Relaxed structures: Pm-3m Sc3InN(100) on P-421m BaS3(001)

5 cells of Sc3InN(100) on 2 of BaS3(001), with [02-1] along [110]; the film is strained by −2.4% and −2.4% in the plane and +1.9% along its normal. The learned potential PET-MAD placed the film on the substrate, for up to three pairs of terminations. DFT then relaxed up to 6 Å on each side of the interface, with the rest of the substrate held and the rest of the film rigid, and the same atoms of each slab alone.

The interface (20 Ba, 15 In, 15 N, 60 S and 45 Sc atoms), relaxed in r2SCAN+rVV10:
155
Lattice="6.8689 6.8689 0 -6.8689 6.8689 0 0 0 48" pbc="T T F"
S -1.218 2.229 6.975
S 1.2 4.654 6.987
S -1.218 9.098 6.975
S 1.2 11.523 6.987
S -0.012 3.437 8.151
S -0.012 10.306 8.151
Ba -0.005 0.014 8.842
Ba -3.438 3.442 8.84
Ba 3.431 3.442 8.84
Ba -0.005 6.883 8.842
S -3.431 6.87 9.711
S 3.437 6.87 9.711
S -2.194 5.627 10.81
S 4.675 5.627 10.81
S -4.672 8.108 10.813
S 2.197 8.108 10.813
S -1.246 2.189 11.076
S 1.236 4.675 11.072
S -1.246 9.058 11.076
S 1.236 11.544 11.072
S -0.002 3.432 12.191
S -0.002 10.301 12.191
Ba 0 0 13.051
Ba -3.434 3.434 13.051
Ba 3.434 3.434 13.051
Ba 0 6.869 13.051
S -3.434 6.869 13.915
S 3.434 6.869 13.915
S -2.204 5.638 15.037
S 4.665 5.638 15.037
S -4.665 8.1 15.037
S 2.204 8.1 15.037
S -1.231 2.204 15.228
S 1.231 4.665 15.228
S -1.231 9.072 15.228
S 1.231 11.534 15.228
S 0 3.434 16.351
S 0 10.303 16.351
Ba 0 0 17.215
Ba -3.434 3.434 17.215
Ba 3.434 3.434 17.215
Ba 0 6.869 17.215
S -3.434 6.869 18.078
S 3.434 6.869 18.078
S -2.204 5.638 19.201
S 4.665 5.638 19.201
S -4.665 8.1 19.201
S 2.204 8.1 19.201
S -1.231 2.204 19.392
S 1.231 4.665 19.392
S -1.231 9.072 19.392
S 1.231 11.534 19.392
S 0 3.434 20.515
S 0 10.303 20.515
Ba 0 0 21.378
Ba -3.434 3.434 21.378
Ba 3.434 3.434 21.378
Ba 0 6.869 21.378
S -3.528 6.765 22.109
S 3.442 6.906 22.391
S -4.695 8.09 23.191
S -2.237 5.62 23.256
S -1.341 8.971 23.265
S 4.714 5.652 23.461
S 2.23 8.172 23.506
S -1.226 2.288 23.755
S 1.207 11.449 23.814
S 1.26 4.751 23.944
S -0.007 3.459 24.963
Ba -6.567 6.941 25.348
Ba -0.32 7.245 25.335
Ba -3.169 10.014 25.3
Ba -3.352 3.824 25.537
S 0.431 10.697 25.623
S -3.606 7.054 26.558
S 3.527 8.168 28.236
S 2.16 3.963 28.274
S -1.704 5.221 28.25
S -0.653 9.435 28.29
S -6.356 6.822 28.381
Sc -3.988 6.177 28.904
Sc 2.832 6.056 29.603
Sc -1.28 7.363 29.646
Sc 1.463 8.833 29.613
Sc 0.063 11.564 29.604
Sc 1.427 1.902 29.676
Sc -2.642 3.37 29.681
Sc 0.169 4.635 29.734
Sc -2.685 10.124 29.678
Sc 5.476 7.458 29.763
N 2.16 10.95 29.797
N 4.853 5.34 29.927
N 0.8 6.753 29.909
N -3.377 8.029 29.883
N -0.61 2.614 29.977
Sc 2.148 10.942 31.945
Sc 4.878 5.353 32.035
Sc 0.775 6.744 32.03
Sc -3.377 8.032 31.991
Sc -0.611 2.618 32.07
In 2.15 3.973 32.101
In -1.964 5.357 32.108
In -6.129 6.738 32.123
In 3.488 8.132 32.093
In -0.606 9.481 32.073
Sc 1.448 1.93 34.312
N -0.613 2.615 34.311
Sc -2.673 3.303 34.312
Sc 0.076 4.675 34.311
N 4.882 5.363 34.311
Sc -4.046 6.049 34.311
Sc 2.822 6.051 34.312
N 0.761 6.737 34.311
Sc -1.299 7.425 34.312
Sc 5.571 7.423 34.311
N -3.36 8.11 34.311
Sc 1.449 8.797 34.311
Sc -2.672 10.17 34.311
N 2.135 10.858 34.311
Sc 0.074 11.546 34.312
In 2.136 3.987 36.536
In -1.985 5.361 36.536
In -6.107 6.734 36.536
In 3.51 8.108 36.536
In -0.612 9.482 36.536
Sc -0.61 2.615 36.565
Sc 4.885 5.363 36.565
Sc 0.764 6.737 36.565
Sc -3.357 8.11 36.565
Sc 2.138 10.858 36.565
Sc 1.45 1.925 38.828
N -0.611 2.609 38.804
Sc -2.671 3.298 38.828
Sc 0.077 4.671 38.828
N 4.884 5.357 38.804
Sc -4.044 6.045 38.828
Sc 2.824 6.046 38.828
N 0.763 6.73 38.804
Sc -1.298 7.42 38.828
Sc 5.572 7.419 38.828
N -3.359 8.104 38.804
Sc 1.451 8.792 38.828
Sc -2.67 10.166 38.828
N 2.137 10.852 38.804
Sc 0.076 11.541 38.828
Sc -0.613 2.612 41.041
In 2.133 3.985 40.968
In -1.989 5.359 40.968
Sc 4.882 5.36 41.041
In -6.11 6.732 40.968
Sc 0.761 6.733 41.041
Sc -3.361 8.107 41.041
In 3.506 8.106 40.968
In -0.615 9.48 40.968
Sc 2.134 10.855 41.041

The strained slab of Pm-3m Sc3InN(100) alone (15 In, 15 N and 45 Sc atoms), relaxed in r2SCAN+rVV10:
75
Lattice="6.8689 6.8689 0 -6.8689 6.8689 0 0 0 25.6" pbc="T T F"
Sc 1.414 1.882 7.131
Sc -2.708 3.256 7.131
Sc 0.041 4.631 7.133
Sc -4.08 6.005 7.133
Sc 2.788 6.003 7.131
Sc -1.334 7.377 7.131
Sc 5.536 7.379 7.133
Sc 1.415 8.753 7.133
Sc -2.706 10.126 7.133
Sc 0.04 11.499 7.131
N -0.647 2.568 7.28
N 4.848 5.315 7.28
N 0.727 6.689 7.28
N -3.395 8.063 7.28
N 2.1 10.81 7.28
Sc -0.642 2.575 9.48
In 2.105 3.948 9.459
In -2.016 5.321 9.459
Sc 4.853 5.323 9.48
In -6.137 6.695 9.459
Sc 0.732 6.697 9.48
Sc -3.39 8.07 9.48
In 3.479 8.069 9.459
In -0.642 9.443 9.459
Sc 2.106 10.818 9.48
Sc 1.417 1.889 11.74
N -0.644 2.575 11.739
Sc -2.704 3.263 11.74
Sc 0.044 4.635 11.738
N 4.851 5.322 11.739
Sc -4.077 6.009 11.738
Sc 2.791 6.011 11.74
N 0.73 6.696 11.739
Sc -1.331 7.384 11.74
Sc 5.539 7.383 11.738
N -3.392 8.07 11.739
Sc 1.418 8.756 11.738
Sc -2.703 10.13 11.738
N 2.103 10.818 11.739
Sc 0.043 11.506 11.74
Sc -0.641 2.575 13.993
In 2.105 3.947 13.964
In -2.017 5.32 13.964
Sc 4.854 5.323 13.993
In -6.138 6.694 13.964
Sc 0.733 6.696 13.993
Sc -3.389 8.07 13.993
In 3.478 8.068 13.964
In -0.643 9.442 13.964
Sc 2.106 10.818 13.993
N -0.642 2.569 16.232
N 4.853 5.316 16.232
N 0.732 6.69 16.232
N -3.39 8.064 16.232
N 2.105 10.811 16.232
Sc 1.419 1.884 16.256
Sc -2.703 3.258 16.256
Sc 0.046 4.631 16.256
Sc -4.075 6.004 16.256
Sc 2.793 6.006 16.256
Sc -1.329 7.379 16.256
Sc 5.541 7.378 16.256
Sc 1.42 8.752 16.256
Sc -2.702 10.126 16.256
Sc 0.045 11.501 16.256
In 2.101 3.945 18.396
In -2.02 5.318 18.396
In -6.141 6.692 18.396
In 3.475 8.066 18.396
In -0.646 9.44 18.396
Sc -0.644 2.572 18.469
Sc 4.851 5.319 18.469
Sc 0.729 6.693 18.469
Sc -3.392 8.067 18.469
Sc 2.103 10.814 18.469
